Relaxed surfaces of Yb3PbO (Pm-3m)

Miller indices refer to the conventional cell with roughly a = 4.8 Å. A slab's termination, or an adsorbate's site, needn't be the most stable one. Unless it was free, the lattice is the bulk crystal's, which may come from another functional.

A (100) slab (6 O, 6 Pb and 18 Yb atoms), relaxed in r2SCAN with the first 10 atoms held:
30
Lattice="6.7735 0 0 0 6.7735 0 0 0 27.214" pbc="T T F"
Pb 0 0 12.41
Yb 3.387 0 12.41
Yb 0 3.387 12.41
Pb 3.387 3.387 12.41
O 3.387 0 14.804
Yb 1.693 1.693 14.804
Yb 5.08 1.693 14.804
O 0 3.387 14.804
Yb 1.693 5.08 14.804
Yb 5.08 5.08 14.804
Yb 3.387 0.001 7.457
Yb 0 3.386 7.457
Pb 0 0 7.744
Pb 3.387 3.387 7.744
Yb 1.693 1.693 9.949
Yb 5.08 1.693 9.949
Yb 1.693 5.08 9.948
Yb 5.08 5.08 9.948
O 3.387 0 10.014
O 0 3.386 10.014
Pb 0 0.026 17.178
Pb 3.387 3.361 17.178
Yb 0 3.482 17.257
Yb 3.387 6.679 17.257
O 3.387 0.228 19.455
O 0 3.159 19.455
Yb 1.693 1.693 19.66
Yb 5.08 1.693 19.66
Yb 0 5.106 20.361
Yb 3.387 5.054 20.361

A (111) slab (12 O, 12 Pb and 36 Yb atoms), relaxed in r2SCAN:
60
Lattice="6.7735 0 0 0 11.7321 0 0 0 31.8317" pbc="T T F"
O 0 11.73 8.045
Yb 1.69 0.989 8.811
Yb 5.083 0.989 8.811
Yb 0 9.766 8.793
Yb 3.387 3.885 8.925
Yb 1.663 6.846 8.914
Yb 5.11 6.846 8.914
Pb 0 3.935 9.03
Pb 3.387 9.744 9.016
O 3.387 2.008 10.4
O 0 7.771 10.404
Yb 3.387 0.008 11.687
Yb 1.686 2.922 11.732
Yb 5.088 2.922 11.732
Yb 1.686 8.811 11.72
Yb 5.087 8.811 11.72
Pb 0 0 11.789
Yb 0 5.859 11.764
Pb 3.387 5.865 11.771
O 0 3.907 13.178
O 3.387 9.78 13.156
Yb 0 1.954 14.529
Pb 3.387 1.955 14.53
Yb 1.695 4.886 14.533
Yb 5.079 4.886 14.533
Pb 0 7.822 14.538
Yb 3.387 7.823 14.52
Yb 1.695 10.757 14.515
Yb 5.078 10.757 14.515
O 3.387 5.87 15.915
O 0 11.728 15.916
Yb 1.692 0.98 17.299
Yb 5.082 0.98 17.299
Pb 0 3.911 17.301
Yb 3.387 3.912 17.303
Yb 1.691 6.841 17.317
Yb 5.082 6.841 17.317
Yb 0 9.775 17.311
Pb 3.387 9.776 17.294
O 3.387 1.959 18.653
O 0 7.818 18.676
Pb 3.387 5.866 20.042
Pb 0 0.001 20.06
Yb 3.387 0.007 20.068
Yb 1.701 2.944 20.1
Yb 5.072 2.944 20.1
Yb 0 5.858 20.145
Yb 1.701 8.787 20.111
Yb 5.073 8.787 20.111
O 0 3.858 21.431
O 3.387 9.827 21.427
Pb 3.387 1.931 22.802
Pb 0 7.854 22.816
Yb 0 1.981 22.907
Yb 1.724 10.752 22.917
Yb 5.05 10.752 22.917
Yb 1.696 4.877 23.021
Yb 5.077 4.877 23.021
Yb 3.387 7.832 23.039
O 3.387 5.868 23.787

A (311) slab (16 O, 16 Pb and 48 Yb atoms), relaxed in r2SCAN with the first 28 atoms held:
80
Lattice="6.7735 0 0 0 22.4652 0 0 0 26.793" pbc="T T F"
Yb 1.693 4.595 11.952
Yb 5.08 4.595 11.952
Pb 0 10.211 11.952
Yb 3.387 10.211 11.952
Yb 1.693 15.828 11.952
Yb 5.08 15.828 11.952
Yb 0 21.444 11.952
Pb 3.387 21.444 11.952
O 3.387 3.063 12.674
O 0 14.296 12.674
Yb 1.693 1.532 13.396
Yb 5.08 1.532 13.396
Yb 0 7.148 13.396
Pb 3.387 7.148 13.396
Yb 1.693 12.764 13.396
Yb 5.08 12.764 13.396
Pb 0 18.381 13.396
Yb 3.387 18.381 13.396
O 0 0 14.119
O 3.387 11.233 14.119
Pb 0 4.085 14.841
Yb 3.387 4.085 14.841
Yb 1.693 9.701 14.841
Yb 5.08 9.701 14.841
Yb 0 15.317 14.841
Pb 3.387 15.317 14.841
Yb 1.693 20.933 14.841
Yb 5.08 20.933 14.841
Yb 3.387 7.843 7.608
Yb 0 19.075 7.608
Pb 0 8.195 7.732
Pb 3.387 19.428 7.732
O 3.387 0.751 8.729
O 0 11.984 8.729
Yb 1.689 10.742 8.913
Yb 5.084 10.742 8.913
Yb 1.698 21.975 8.913
Yb 5.076 21.975 8.913
Yb 0 5.053 8.963
Yb 3.387 16.286 8.963
Pb 3.387 5.205 9.263
Pb 0 16.438 9.263
O 3.387 9.155 9.793
O 0 20.388 9.793
Yb 3.387 2.214 10.242
Yb 0 13.446 10.242
Yb 1.674 7.685 10.493
Yb 5.099 7.685 10.493
Yb 1.713 18.917 10.493
Yb 5.061 18.917 10.493
Pb 0 2.008 10.567
Pb 3.387 13.241 10.567
O 0 6.11 11.265
O 3.387 17.342 11.265
O 0 8.169 15.608
O 3.387 19.402 15.608
Yb -0.001 1.102 16.231
Yb 3.387 12.335 16.231
Pb 3.387 1.038 16.277
Pb 0 12.27 16.277
Yb 1.745 6.649 16.363
Yb 5.035 6.644 16.367
Yb 1.642 17.882 16.363
Yb 5.125 17.876 16.367
O 3.385 5.026 16.923
O 0.002 16.258 16.923
Pb 3.386 9.281 17.711
Pb 0.001 20.514 17.711
Yb 1.674 3.696 17.855
Yb 5.08 3.683 17.86
Yb 0.001 9.042 17.869
Yb 1.713 14.929 17.855
Yb 5.08 14.915 17.86
Yb 3.386 20.274 17.869
O 6.772 2.044 18.347
O 3.388 13.276 18.347
Yb 1.643 0.59 19.12
Yb 5.141 0.578 19.126
Yb 1.743 11.823 19.12
Yb 5.019 11.811 19.126

A (111) slab (6 O, 6 Pb and 18 Yb atoms), relaxed in r2SCAN with the first 10 atoms held:
30
Lattice="6.7735 0 0 3.3868 5.866 0 0 0 30.449" pbc="T T F"
Pb 0 0 13.151
Yb 3.387 0 13.151
Yb 1.693 2.933 13.151
Yb 5.08 2.933 13.151
O 3.387 1.955 14.533
Yb 1.693 0.978 15.916
Yb 5.08 0.978 15.916
Yb 3.387 3.911 15.916
Pb 6.774 3.911 15.916
O 0 0 17.298
Yb 1.662 0.959 7.495
Yb 5.112 0.959 7.495
Yb 3.387 3.947 7.495
Pb 6.774 3.911 7.647
O 0 0 9.019
Pb 3.387 1.955 10.373
Yb 6.774 1.956 10.361
Yb 5.081 4.888 10.361
Yb 8.466 4.888 10.361
O 6.774 3.911 11.785
Pb 3.387 1.955 18.636
Yb 6.774 1.955 18.737
Yb 5.08 4.888 18.737
Yb 8.467 4.888 18.737
O 6.774 3.911 20.03
Pb 0 0 21.425
Yb 3.387 0.002 21.602
Yb 1.695 2.932 21.602
Yb 5.078 2.932 21.602
O 3.387 1.955 22.375

A (311) slab (16 O, 16 Pb and 48 Yb atoms), relaxed in r2SCAN with the first 30 atoms held:
80
Lattice="11.7321 0 0 -3.9107 12.9703 0 0 0 27.515" pbc="T T F"
Yb 3.911 2.948 11.952
Pb 9.777 2.948 11.952
Yb 2.933 6.19 11.952
Yb 8.799 6.19 11.952
Yb 1.955 9.433 11.952
Pb 7.821 9.433 11.952
Yb 0.978 12.676 11.952
Yb 6.844 12.676 11.952
O 1.955 4.127 12.674
O 0 10.612 12.674
Yb 0.978 2.063 13.396
Yb 6.844 2.063 13.396
Yb 0 5.306 13.396
Pb 5.866 5.306 13.396
Yb -0.978 8.549 13.396
Yb 4.888 8.549 13.396
Yb -1.955 11.791 13.396
Pb 3.911 11.791 13.396
O 0 0 14.119
O -1.955 6.485 14.119
Pb 3.911 1.179 14.841
Yb 9.777 1.179 14.841
Yb 2.933 4.422 14.841
Yb 8.799 4.422 14.841
Pb 1.955 7.664 14.841
Yb 7.821 7.664 14.841
Yb 0.978 10.907 14.841
Yb 6.844 10.907 14.841
O 7.821 2.358 15.563
O 5.866 8.843 15.563
Yb 6.499 5.497 7.563
Yb 4.543 11.982 7.563
Pb 7.907 2.384 7.728
Pb 5.952 8.869 7.728
Yb 4.822 1.454 8.935
Yb 2.867 7.939 8.935
Yb 10.708 1.415 8.965
Yb 9.706 4.739 8.967
Yb 8.753 7.9 8.965
Yb 7.751 11.224 8.967
Pb 3.946 4.727 9.223
Pb 1.991 11.212 9.223
O 7.825 5.896 9.785
O 5.869 12.381 9.785
Yb 1.114 3.873 10.403
Yb -0.841 10.358 10.403
Pb 1.906 0.575 10.516
Yb 7.798 0.593 10.495
Yb 6.826 3.816 10.495
Pb -0.049 7.06 10.516
Yb 5.843 7.078 10.495
Yb 4.871 10.301 10.495
O 5.844 1.762 11.234
O 3.888 8.247 11.234
Pb 0.05 3.553 16.22
Pb -1.905 10.038 16.22
Yb 1.052 0.318 16.254
Yb -0.904 6.803 16.254
Yb 6.88 0.257 16.365
Yb 5.874 3.584 16.367
Yb 4.925 6.743 16.365
Yb 3.919 10.07 16.367
O 3.849 4.698 16.894
O 1.893 11.184 16.894
Pb 7.899 5.918 17.68
Pb 5.943 12.403 17.68
Yb 3.035 2.678 17.861
Yb 2.057 5.94 17.858
Yb 1.08 9.163 17.861
Yb 0.101 12.425 17.858
Yb 8.641 2.605 18.015
Yb 6.685 9.091 18.015
O 2.021 0.61 18.3
O 0.066 7.095 18.3
Yb 0.023 1.761 19.117
Yb -0.956 5.026 19.114
Yb -1.933 8.246 19.117
Yb -2.912 11.511 19.114
O 10.108 3.047 19.481
O 8.153 9.532 19.481

A (211) slab (12 O, 12 Pb and 36 Yb atoms), relaxed in r2SCAN:
60
Lattice="6.7735 0 0 0 16.5917 0 0 0 26.9721" pbc="T T F"
Yb 1.651 16.56 7.688
Yb 5.17 16.564 7.681
Yb 3.411 10.81 8.54
Pb 0.02 2.686 8.635
Yb 3.406 2.793 8.55
Pb 0.022 11.246 8.604
O 0.02 15.347 8.741
O 0.017 6.728 8.915
Yb 1.692 5.555 9.4
Yb 5.115 5.555 9.396
Yb 5.131 13.779 9.436
Yb 1.673 13.777 9.451
Yb 0.016 8.475 10.087
O 3.406 4.054 10.52
Pb 3.405 8.236 10.512
O 3.406 12.426 10.452
Pb 3.406 0.001 10.598
Yb 0.019 16.533 10.71
Yb 1.704 2.753 11.529
Yb 5.11 2.754 11.528
Yb 1.7 11.075 11.479
Yb 5.117 11.079 11.478
Yb 3.406 5.508 12.395
Yb 3.408 13.858 12.439
Pb 0.019 5.482 12.469
O 0.02 9.708 12.478
Pb 0.02 13.833 12.542
O 0.02 1.382 12.587
Yb 1.681 8.245 13.301
Yb 5.129 8.248 13.301
Yb 1.742 0.027 13.621
Yb 5.068 0.029 13.62
O 3.406 6.892 14.334
Pb 3.407 11.033 14.379
O 3.406 15.158 14.443
Yb 0.019 2.766 14.526
Pb 3.406 2.792 14.452
Yb 0.021 11.008 14.482
Yb 1.723 5.52 15.393
Yb 5.09 5.521 15.392
Yb 1.73 13.786 15.443
Yb 5.087 13.791 15.442
Yb 3.405 8.332 16.211
Pb 0.019 8.273 16.323
Pb 0.019 0.038 16.409
O 0.02 4.22 16.401
O 0.019 12.439 16.469
Yb 3.403 16.391 16.834
Yb 1.729 2.72 17.525
Yb 5.079 2.719 17.521
Yb 1.744 11.087 17.485
Yb 5.06 11.089 17.47
O 3.404 1.546 18.006
O 3.407 9.519 18.18
Pb 3.407 5.588 18.286
Pb 3.408 13.62 18.317
Yb 0.02 5.481 18.371
Yb 0.024 14.056 18.381
Yb 1.783 8.302 19.24
Yb 5.037 8.306 19.233

A (221) slab (7 O, 7 Pb and 21 Yb atoms), relaxed in r2SCAN with the first 12 atoms held:
35
Lattice="6.7735 0 0 3.3868 10.1603 0 0 0 26.4157" pbc="T T F"
Pb 3.387 7.902 11.611
Yb 6.774 7.902 11.611
O 3.387 0 12.41
Yb 1.693 5.08 12.41
Yb 5.08 5.08 12.41
Yb 3.387 2.258 13.208
Pb 6.774 2.258 13.208
O 3.387 4.516 14.006
Yb 5.08 9.596 14.006
Yb 8.467 9.596 14.006
Yb 3.387 6.774 14.804
Pb 6.774 6.774 14.804
Yb 1.665 1.83 7.663
Yb 5.109 1.83 7.663
Yb 3.387 9.086 8.221
Pb 6.774 9.102 8.402
Yb 5.129 6.128 9.066
Yb 8.418 6.128 9.066
O 6.774 1.145 9.235
Pb 3.387 3.397 10.034
Yb 6.774 3.357 10.141
Yb 1.692 0.523 10.807
Yb 5.081 0.523 10.807
O 6.774 5.656 10.763
O 3.387 9.053 15.541
Yb 1.745 3.956 15.748
Yb 5.029 3.956 15.748
Pb 3.387 1.034 16.343
Yb 6.774 1.221 16.544
O 6.774 3.448 16.98
Yb 5.12 8.319 17.31
Yb 8.427 8.319 17.31
Pb 3.387 5.698 17.922
O 6.774 7.476 18.309
Yb 6.774 5.337 18.37

A (221) slab (14 O, 14 Pb and 42 Yb atoms), relaxed in r2SCAN:
70
Lattice="6.7735 0 0 0 20.3206 0 0 0 26.4157" pbc="T T F"
Yb 0 19.708 7.238
Pb 3.387 19.074 7.637
Yb 1.706 16.477 8.432
Yb 5.067 16.477 8.432
Yb 1.663 6.335 8.532
Yb 5.111 6.335 8.532
O 0 1.096 8.608
O 3.387 11.325 8.802
Yb 0 3.317 8.982
Yb 3.387 13.425 9.071
Pb 3.387 3.532 9.247
Pb 0 13.606 9.156
Yb 1.666 10.514 9.708
Yb 5.108 10.514 9.708
Yb 1.747 0.589 9.901
Yb 5.026 0.589 9.901
O 0 5.667 10.039
O 3.387 15.843 9.99
Pb 0 18.075 10.832
Pb 3.387 7.875 10.901
Yb 3.387 18.077 10.86
Yb 0 7.855 10.996
O 3.387 0.01 11.638
Yb 1.691 5.038 11.649
Yb 5.083 5.038 11.649
O 0 10.112 11.605
Yb 1.697 15.21 11.557
Yb 5.077 15.21 11.557
Yb 0 12.374 12.243
Pb 0 2.255 12.394
Yb 3.387 2.257 12.415
Pb 3.387 12.421 12.358
Yb 1.693 9.596 13.208
Yb 5.08 9.596 13.208
O 0 14.672 13.161
Yb 1.693 19.756 13.208
Yb 5.08 19.756 13.208
O 3.387 4.519 13.255
Yb 0 16.935 14.001
Pb 3.387 16.937 14.022
Pb 0 6.771 14.058
Yb 3.387 6.817 14.173
O 3.387 9.08 14.811
Yb 1.696 14.154 14.767
Yb 5.078 14.154 14.767
O 0 19.182 14.778
Yb 1.69 3.982 14.858
Yb 5.083 3.982 14.858
Yb 3.387 11.336 15.419
Pb 0 11.317 15.515
Yb 0 1.115 15.556
Pb 3.387 1.116 15.584
O 0 3.349 16.426
O 3.387 13.525 16.377
Yb 1.639 18.603 16.515
Yb 5.134 18.603 16.515
Yb 1.721 8.677 16.707
Yb 5.052 8.677 16.707
Pb 0 15.66 17.169
Pb 3.387 5.586 17.26
Yb 0 5.767 17.345
Yb 3.387 15.875 17.434
O 0 7.866 17.614
O 3.387 18.096 17.808
Yb 1.724 12.856 17.883
Yb 5.049 12.856 17.883
Yb 1.68 2.715 17.984
Yb 5.093 2.715 17.984
Pb 0 0.117 18.779
Yb 3.387 19.804 19.178

A (211) slab (12 O, 12 Pb and 36 Yb atoms), relaxed in r2SCAN with the first 20 atoms held:
60
Lattice="6.7735 0 0 0 16.5917 0 0 0 25.9944" pbc="T T F"
O 0 1.383 11.531
Pb 0 5.531 11.531
Yb 3.387 5.531 11.531
O 0 9.678 11.531
Pb 0 13.826 11.531
Yb 3.387 13.826 11.531
Yb 1.693 0 12.508
Yb 5.08 0 12.508
Yb 1.693 8.296 12.508
Yb 5.08 8.296 12.508
Yb 0 2.765 13.486
Pb 3.387 2.765 13.486
O 3.387 6.913 13.486
Yb 0 11.061 13.486
Pb 3.387 11.061 13.486
O 3.387 15.209 13.486
Yb 1.693 5.531 14.464
Yb 5.08 5.531 14.464
Yb 1.693 13.826 14.464
Yb 5.08 13.826 14.464
Yb 3.387 2.456 7.678
Pb 0 2.922 7.693
Yb 3.386 10.752 7.678
Pb 0 11.218 7.693
O 0 6.748 8.057
O 0 15.044 8.057
Yb 5.088 5.552 8.45
Yb 1.685 13.848 8.45
Yb 1.684 5.552 8.451
Yb 5.089 13.848 8.451
Yb 0 0.149 9.296
Yb 0 8.445 9.296
O 3.387 4.074 9.561
O 3.387 12.37 9.561
Pb 3.386 8.235 9.681
Pb 3.387 16.531 9.681
Yb 1.673 2.793 10.536
Yb 5.101 2.794 10.536
Yb 1.672 11.09 10.536
Yb 5.101 11.089 10.536
Pb 0.001 0.001 15.449
Yb 3.387 0.01 15.386
Pb -0.001 8.297 15.449
Yb 3.386 8.306 15.386
O 0.001 4.154 15.48
O 6.772 12.449 15.48
Yb 1.743 2.795 16.493
Yb 5.036 2.793 16.492
Yb 1.738 11.089 16.492
Yb 5.031 11.091 16.493
O 3.39 1.281 17.307
O 3.384 9.577 17.307
Pb 3.389 5.589 17.376
Pb 3.384 13.885 17.376
Yb 0 5.42 17.553
Yb 0 13.716 17.553
Yb 1.748 0.043 18.355
Yb 5.026 0.037 18.356
Yb 1.747 8.333 18.356
Yb 5.026 8.339 18.355

A (110) slab (10 O, 10 Pb and 30 Yb atoms), relaxed in r2SCAN:
50
Lattice="6.7735 0 0 0 9.5792 0 0 0 32.1738" pbc="T T F"
Yb 0 9.444 7.348
Pb 3.387 0.081 7.712
O 0 7.441 7.931
Yb 1.719 6.972 9.081
Yb 5.054 6.972 9.081
Yb 1.767 2.512 9.214
Yb 5.007 2.512 9.214
Yb 3.387 9.537 10.883
Pb 0 0.043 11.005
O 3.387 2.402 11.025
Pb 0 4.77 11.039
O 3.387 7.153 11.038
Yb 3.387 4.798 11.132
Yb 1.674 7.231 12.635
Yb 5.099 7.231 12.635
Yb 1.688 2.349 12.678
Yb 5.085 2.349 12.678
Yb 0 0.003 14.404
Pb 3.387 0.001 14.405
O 0 2.396 14.409
Yb 0 4.792 14.365
Pb 3.387 4.791 14.415
O 0 7.191 14.388
Yb 1.692 2.397 16.099
Yb 5.082 2.397 16.099
Yb 1.695 7.187 16.075
Yb 5.078 7.187 16.075
Pb 0 0.002 17.759
Yb 3.387 0.002 17.809
O 3.387 2.402 17.786
Pb 0 4.791 17.769
Yb 3.387 4.793 17.77
O 3.387 7.186 17.765
Yb 1.712 2.442 19.538
Yb 5.061 2.442 19.538
Yb 1.699 7.139 19.496
Yb 5.075 7.139 19.496
Yb 0 0.008 21.041
O 0 2.364 21.136
O 0 7.192 21.148
Pb 3.387 9.56 21.135
Pb 3.387 4.832 21.169
Yb 0 4.747 21.291
Yb 1.62 7.302 22.96
Yb 5.154 7.302 22.96
Yb 1.668 2.183 23.092
Yb 5.106 2.183 23.092
O 3.387 2.652 24.243
Pb 0 4.871 24.462
Yb 3.387 4.654 24.825
